Relaxed structures from a DFT study of these cases:
- solid Hf(C17H29)(C7H7) (C17H29 has SMILES CC(C)c1c[c-](C(C)C)c(C(C)C)c1C(C)C, C7H7 has SMILES C1=CC=C[CH-]C=C1); molecular crystal, 4 formula units per primitive cell, hypothetical packing copied from the Zr analogue
- gaseous Hf(C17H29)(C7H7) (C17H29 has SMILES CC(C)c1c[c-](C(C)C)c(C(C)C)c1C(C)C, C7H7 has SMILES C1=CC=C[CH-]C=C1); 4 formula units per primitive cell, hypothetical packing copied from the Zr analogue

They can include metastable forms, forms that only their symmetry keeps from distorting, and reference structures, such as a clean host or a free molecule. Many lattices were held, and may come from another functional.

The crystal (Hf(C17H29)(C7H7)), relaxed in rev-vdW-DF2 with the lattice free:
{"group": "P2_1/c", "cell": {"a": 14.941, "b": 8.523, "c": 16.298, "beta": 90.67}, "sites": [["C", "4e", 0.022, 0.1807, 0.8315], ["C", "4e", 0.0312, 0.1807, 0.7441], ["C", "4e", 0.0654, 0.0824, 0.8912], ["C", "4e", 0.0864, 0.0821, 0.6946], ["C", "4e", 0.1117, 0.5227, 0.9597], ["C", "4e", 0.1293, 0.5407, 0.3777], ["C", "4e", 0.1464, 0.5404, 0.2202], ["C", "4e", 0.1657, 0.595, 0.3017], ["C", "4e", 0.1792, 0.0335, 0.1141], ["C", "4e", 0.2082, 0.038, 0.463], ["C", "4e", 0.2129, 0.0444, 0.3033], ["C", "4e", 0.2395, 0.1029, 0.3819], ["C", "4e", 0.2676, 0.1145, 0.242], ["C", "4e", 0.2713, 0.0545, 0.1548], ["C", "4e", 0.2716, 0.5952, 0.9899], ["C", "4e", 0.3109, 0.2134, 0.3695], ["C", "4e", 0.3219, 0.6032, 0.6562], ["C", "4e", 0.3283, 0.2208, 0.2826], ["C", "4e", 0.3648, 0.2143, 0.9394], ["C", "4e", 0.371, 0.0344, 0.9397], ["C", "4e", 0.3719, 0.068, 0.678], ["C", "4e", 0.4036, 0.1876, 0.7426], ["C", "4e", 0.4587, 0.2114, 0.4453], ["C", "4e", 0.4754, 0.204, 0.2063], ["H", "4e", 0.0031, 0.7237, 0.2881], ["H", "4e", 0.0184, 0.7234, 0.1444], ["H", "4e", 0.053, 0.1111, 0.9555], ["H", "4e", 0.0643, 0.0717, 0.4442], ["H", "4e", 0.0874, 0.1107, 0.6293], ["H", "4e", 0.0932, 0.5723, 0.0196], ["H", "4e", 0.1034, 0.6164, 0.9136], ["H", "4e", 0.1364, 0.5459, 0.6498], ["H", "4e", 0.1436, 0.1461, 0.108], ["H", "4e", 0.1577, 0.5939, 0.433], ["H", "4e", 0.1598, 0.541, 0.7916], ["H", "4e", 0.1863, 0.5176, 0.5524], ["H", "4e", 0.1869, 0.5913, 0.1717], ["H", "4e", 0.2117, 0.1319, 0.51], ["H", "4e", 0.2191, 0.6824, 0.3073], ["H", "4e", 0.2496, 0.6472, 0.0482], ["H", "4e", 0.2719, 0.6885, 0.943], ["H", "4e", 0.2823, 0.6915, 0.6893], ["H", "4e", 0.3039, 0.5186, 0.4423], ["H", "4e", 0.3101, 0.1379, 0.1175], ["H", "4e", 0.3278, 0.1224, 0.6315], ["H", "4e", 0.3296, 0.247, 0.9962], ["H", "4e", 0.3332, 0.6469, 0.5936], ["H", "4e", 0.3345, 0.5283, 0.2066], ["H", "4e", 0.341, 0.5542, 0.9984], ["H", "4e", 0.3871, 0.5928, 0.688], ["H", "4e", 0.4042, 0.5118, 0.3848], ["H", "4e", 0.41, 0.5056, 0.4936], ["H", "4e", 0.4295, 0.017, 0.6458], ["H", "4e", 0.4372, 0.1205, 0.7919], ["H", "4e", 0.4511, 0.1446, 0.1504], ["H", "4e", 0.4547, 0.0823, 0.4447], ["H", "4e", 0.4649, 0.727, 0.8104], ["H", "4e", 0.4932, 0.2475, 0.5025], ["H", "4e", 0.4964, 0.1136, 0.2508], ["H", "4e", 0.4991, 0.7477, 0.1064], ["Hf", "4e", 0.173, 0.1777, 0.8028]]}

A free molecule (24 C, 36 H and 1 Hf atoms), relaxed in rev-vdW-DF2:
61
pbc="F F F"
H 2.757 2.598 -1.665
H 1.328 2.63 -2.723
H 2.913 2.167 -3.39
H 3.94 0.374 -1.178
H 3.199 -1.164 -1.688
H 3.926 -0.07 -2.896
H 2.296 1.854 2.825
H 1.289 1.947 4.293
H 0.731 2.694 2.77
H 0.862 -1.632 3.208
H 1.481 -0.552 4.491
H 2.382 -0.736 2.969
H -2.248 2.889 -1.21
H -1.9 3.071 -2.943
H -0.609 3.324 -1.738
H -2.845 0.753 -3.329
H -3.119 0.408 -1.61
H -2.095 -0.677 -2.573
H -3.115 2.768 1.983
H -1.559 3.21 1.23
H -1.587 2.314 2.767
H -3.81 0.336 2.135
H -2.249 -0.285 2.719
H -2.937 -0.913 1.206
H 1.479 0.142 -3.007
H -0.422 0.488 3.256
H -0.451 1.111 -2.958
H -2.728 1.272 0.121
H 1.561 -2.776 -2.557
H 2.701 -3.165 -0.504
H -0.775 -2.614 -2.944
H 1.79 -3.462 1.661
H -2.554 -2.8 -1.369
H -0.501 -3.481 2.32
H -2.426 -3.191 0.966
H 2.573 0.085 0.707
C 2.259 2.089 -2.506
C 3.339 -0.11 -1.965
C 1.259 1.83 3.198
C 1.37 -0.676 3.402
C -1.488 2.711 -1.987
C -2.366 0.375 -2.412
C -2.086 2.424 1.792
C -2.812 -0.005 1.815
C 2 0.612 -2.152
C 0.585 0.501 2.808
C -1.122 1.217 -2.087
C -2.106 1.097 1.011
C 0.927 -2.995 -1.696
C 1.613 -3.233 -0.461
C -0.486 -2.892 -1.929
C 1.062 -3.411 0.85
C -1.555 -3.007 -0.983
C -0.315 -3.413 1.246
C -1.478 -3.238 0.429
C 1.549 0.305 0.407
C 1.107 0.519 -0.932
C 0.441 0.439 1.3
C -0.308 0.777 -0.881
C -0.721 0.73 0.503
Hf 0.055 -1.562 -0.114
